Relaxed crystal structures

Mg7Si2O8(OH)6 (P63), relaxed in r2SCAN:
{"group": "P6_3", "cell": {"a": 7.842, "c": 9.558}, "sites": [["Mg", "2b", "1/3", "2/3", 0], ["Mg", "6c", 0.0206, 0.2442, 0.9897], ["Mg", "6c", 0.0833, 0.4553, 0.7174], ["H", "6c", 0.0273, 0.6772, 0.8651], ["H", "6c", 0.1666, 0.4569, 0.1964], ["Si", "2a", 0, 0, 0.2004], ["Si", "2b", "1/3", "2/3", 0.4284], ["O", "2a", 0, 0, 0.3699], ["O", "2b", "1/3", "2/3", 0.6023], ["O", "6c", 0.0277, 0.2011, 0.6255], ["O", "6c", 0.0983, 0.476, 0.1181], ["O", "6c", 0.1598, 0.7076, 0.3696], ["O", "6c", 0.1686, 0.7312, 0.8627]]}

MgSi(OH)6 (P21), relaxed in r2SCAN:
{"group": "P2_1", "cell": {"a": 5.102, "b": 5.167, "c": 7.312, "beta": 89.99}, "sites": [["Si", "2a", 0.7526, 0.5, 0.7493], ["Mg", "2a", 0.2523, 0.0004, 0.7512], ["O", "2a", 0.8676, 0.4583, 0.9789], ["O", "2a", 0.633, 0.5314, 0.5204], ["O", "2a", 0.4503, 0.3406, 0.812], ["O", "2a", 0.0576, 0.6614, 0.6895], ["O", "2a", 0.3906, 0.3016, 0.191], ["O", "2a", 0.0975, 0.7, 0.3136], ["H", "2a", 0.958, 0.2931, 0.9898], ["H", "2a", 0.5359, 0.6932, 0.5138], ["H", "2a", 0.4335, 0.345, 0.9456], ["H", "2a", 0.2747, 0.4441, 0.2299], ["H", "2a", 0.0886, 0.6846, 0.4478], ["H", "2a", 0.1962, 0.5388, 0.7247]]}

H2SiO2 (P41212), relaxed in r2SCAN:
{"group": "P4_12_12", "cell": {"a": 5.249, "c": 7.403}, "sites": [["Si", "4a", 0.2502, 0.2502, 0], ["O", "8b", 0.2506, -0.001, 0.1239], ["H", "8b", 0.7879, 0.732, 0.9585]]}

SiO2 (P43212), relaxed in r2SCAN:
{"group": "P4_32_12", "cell": {"a": 7.526, "c": 8.668}, "sites": [["Si", "8b", 0.3256, 0.1197, 0.2478], ["Si", "4a", 0.4155, 0.4155, 0], ["O", "8b", 0.4434, 0.1243, 0.4021], ["O", "8b", 0.1198, 0.1161, 0.2971], ["O", "8b", 0.3638, 0.2953, 0.1468]]}

H2Si3O6 (P43212), relaxed in r2SCAN:
{"group": "P4_32_12", "cell": {"a": 7.573, "c": 8.742}, "sites": [["Si", "8b", 0.3213, 0.1164, 0.2452], ["Si", "4a", 0.4125, 0.4125, 0], ["O", "8b", 0.4422, 0.1255, 0.3977], ["O", "8b", 0.117, 0.1145, 0.298], ["O", "8b", 0.3543, 0.2914, 0.1431], ["H", "8b", 0.0883, 0.1543, 0.0104]]}

H2·H2O (P41212), relaxed in r2SCAN:
{"group": "P4_12_12", "cell": {"a": 4.677, "c": 6.638}, "sites": [["O", "4a", 0.2498, 0.2498, 0], ["H", "8b", 0.2432, 0.078, 0.0842], ["H", "8b", 0.8024, 0.7293, 0.9576]]}

H2SiO2 (P6122), relaxed in r2SCAN:
{"group": "P6_122", "cell": {"a": 7.316, "c": 7.031}, "sites": [["Si", "6b", 0.2333, 0.4666, 0.25], ["O", "6a", 0.317, 0, 0], ["O", "6b", 0.6109, 0.2218, 0.25], ["H", "12c", 0.8231, 0.6621, 0.3019]]}

H2SiO2 (P4332), relaxed in r2SCAN:
{"group": "P4_332", "cell": {"a": 7.417}, "sites": [["H", "8c", 0.4758, 0.4758, 0.4758], ["H", "8c", 0.5334, 0.5334, 0.5334], ["Si", "8c", 0.0001, 0.0001, 0.0001], ["O", "4a", 0.125, 0.125, 0.125], ["O", "12d", 0.125, 0.6244, 0.6256]]}

H2SiO2 (Im-3), relaxed in r2SCAN:
{"group": "Im-3", "cell": {"a": 8.945}, "sites": [["Si", "12e", 0.2505, 0, 0.5], ["O", "24g", 0, 0.3518, 0.3522], ["H", "24g", 0, 0.2236, 0.0415]]}

H2SiO2 (R-3m), relaxed in r2SCAN:
{"group": "R-3m", "cell": {"a": 13.612, "c": 14.765}, "sites": [["Si", "36i", 1.0002, 0.2294, 0.1054], ["O", "18h", 0.8972, 0.1028, 0.1255], ["O", "18g", 0.653, 0, 0.5], ["O", "18h", 0.1176, 0.2352, 0.1315], ["O", "18f", 0.2604, 0, 0], ["H", "36i", 0.1143, 0.174, 0.5924], ["H", "18h", 0.1695, 0.339, 0.3581], ["H", "6c", 0, 0, 0.2327], ["H", "6c", 0, 0, 0.2829], ["H", "6c", 0, 0, 0.0252]]}
